Relaxed surfaces of ZnLi4S6In4Se4Cd (P21/m)

Miller indices refer to the conventional cell with roughly a = 7.1 Å, b = 4.0 Å, c = 33.3 Å, beta = 90.2°. A slab's termination, or an adsorbate's site, needn't be the most stable one. Unless it was free, the lattice is the bulk crystal's, which may come from another functional.

A (001) slab (2 Cd, 8 In, 8 Li, 12 S, 8 Se and 2 Zn atoms), relaxed in r2SCAN+rVV10:
40
Lattice="4.0637 0 0 0 7.1416 0 0 0 44.2373" pbc="T T F"
Se 1.016 0.633 7.155
S 3.048 4.285 7.211
Cd 1.016 3.118 8.066
In 3.048 6.523 8.165
S 3.048 6.638 10.684
Se 1.016 2.967 10.772
Li 1.016 0.489 11.457
In 3.048 4.363 11.588
Se 1.016 0.696 13.981
S 3.048 4.243 14.061
Li 1.016 3.138 14.753
In 3.048 6.565 14.933
Se 1.016 2.918 17.283
S 3.048 6.597 17.405
Li 1.016 0.522 18.235
In 3.048 4.244 18.167
S 3.048 4.243 20.624
S 1.016 0.507 20.669
Li 1.016 2.964 20.997
Zn 3.048 6.505 21.123
Zn 1.016 0.637 23.115
Li 3.048 4.178 23.24
S 1.016 2.899 23.613
S 3.048 6.635 23.569
Li 3.048 6.62 26.002
In 1.016 2.898 26.071
S 1.016 0.545 26.832
Se 3.048 4.224 26.954
In 1.016 0.577 29.304
Li 3.048 4.004 29.484
S 1.016 2.898 30.176
Se 3.048 6.445 30.257
In 1.016 2.779 32.649
Li 3.048 6.653 32.78
Se 3.048 4.175 33.466
S 1.016 0.504 33.554
In 1.016 0.618 36.072
Cd 3.048 4.023 36.171
S 1.016 2.857 37.027
Se 3.048 6.508 37.083

A (001) slab (4 Cd, 16 In, 16 Li, 24 S, 16 Se and 4 Zn atoms), relaxed in r2SCAN+rVV10 with the first 42 atoms held:
80
Lattice="4.0637 0 0 0 7.1416 0 0 0 77.0893" pbc="T T F"
Zn 3.048 6.505 21.123
Zn 1.016 0.636 23.114
Li 3.048 4.177 23.239
S 1.016 2.898 23.612
S 3.048 6.635 23.57
Li 3.048 6.625 26.004
In 1.016 2.9 26.069
S 1.016 0.55 26.837
Se 3.048 4.227 26.95
In 1.016 0.582 29.309
Li 3.048 4.006 29.477
S 1.016 2.906 30.175
Se 3.048 6.444 30.253
In 1.016 2.788 32.647
Li 3.048 6.627 32.777
S 1.016 0.499 33.517
Se 3.048 4.158 33.505
In 1.016 0.593 36.025
Cd 3.048 3.987 36.234
S 1.016 2.804 37.047
Se 3.048 6.495 37.029
S 3.048 4.139 40.042
Se 1.016 0.448 40.06
Cd 1.016 2.956 40.855
In 3.048 6.35 41.065
Se 1.016 2.784 43.584
S 3.048 6.444 43.573
Li 1.016 0.316 44.312
In 3.048 4.155 44.442
Se 1.016 0.499 46.836
S 3.048 4.037 46.914
Li 1.016 2.937 47.613
In 3.048 6.361 47.78
Se 1.016 2.716 50.139
S 3.048 6.393 50.253
In 3.048 4.043 51.02
Li 1.016 0.318 51.086
S 1.016 0.308 53.519
S 3.048 4.045 53.478
Li 1.016 2.765 53.85
Zn 3.048 6.306 53.975
Zn 1.016 0.438 55.966
Se 1.016 0.633 7.155
S 3.048 4.285 7.211
Cd 1.016 3.118 8.066
In 3.048 6.523 8.165
S 3.048 6.638 10.684
Se 1.016 2.967 10.772
Li 1.016 0.489 11.457
In 3.048 4.363 11.588
Se 1.016 0.696 13.981
S 3.048 4.243 14.061
Li 1.016 3.138 14.753
In 3.048 6.565 14.933
Se 1.016 2.918 17.283
S 3.048 6.597 17.405
Li 1.016 0.522 18.235
In 3.048 4.244 18.167
S 3.048 4.243 20.624
S 1.016 0.507 20.669
Li 1.016 2.964 20.997
Li 3.048 3.979 56.092
S 3.048 6.436 56.421
S 1.016 2.7 56.465
In 1.016 2.699 58.923
Li 3.048 6.421 58.854
S 1.016 0.346 59.684
Se 3.048 4.025 59.806
In 1.016 0.378 62.156
Li 3.048 3.805 62.336
S 1.016 2.7 63.028
Se 3.048 6.247 63.109
In 1.016 2.58 65.501
Li 3.048 6.454 65.632
Se 3.048 3.976 66.318
S 1.016 0.305 66.406
In 1.016 0.42 68.924
Cd 3.048 3.825 69.024
S 1.016 2.658 69.879
Se 3.048 6.31 69.935
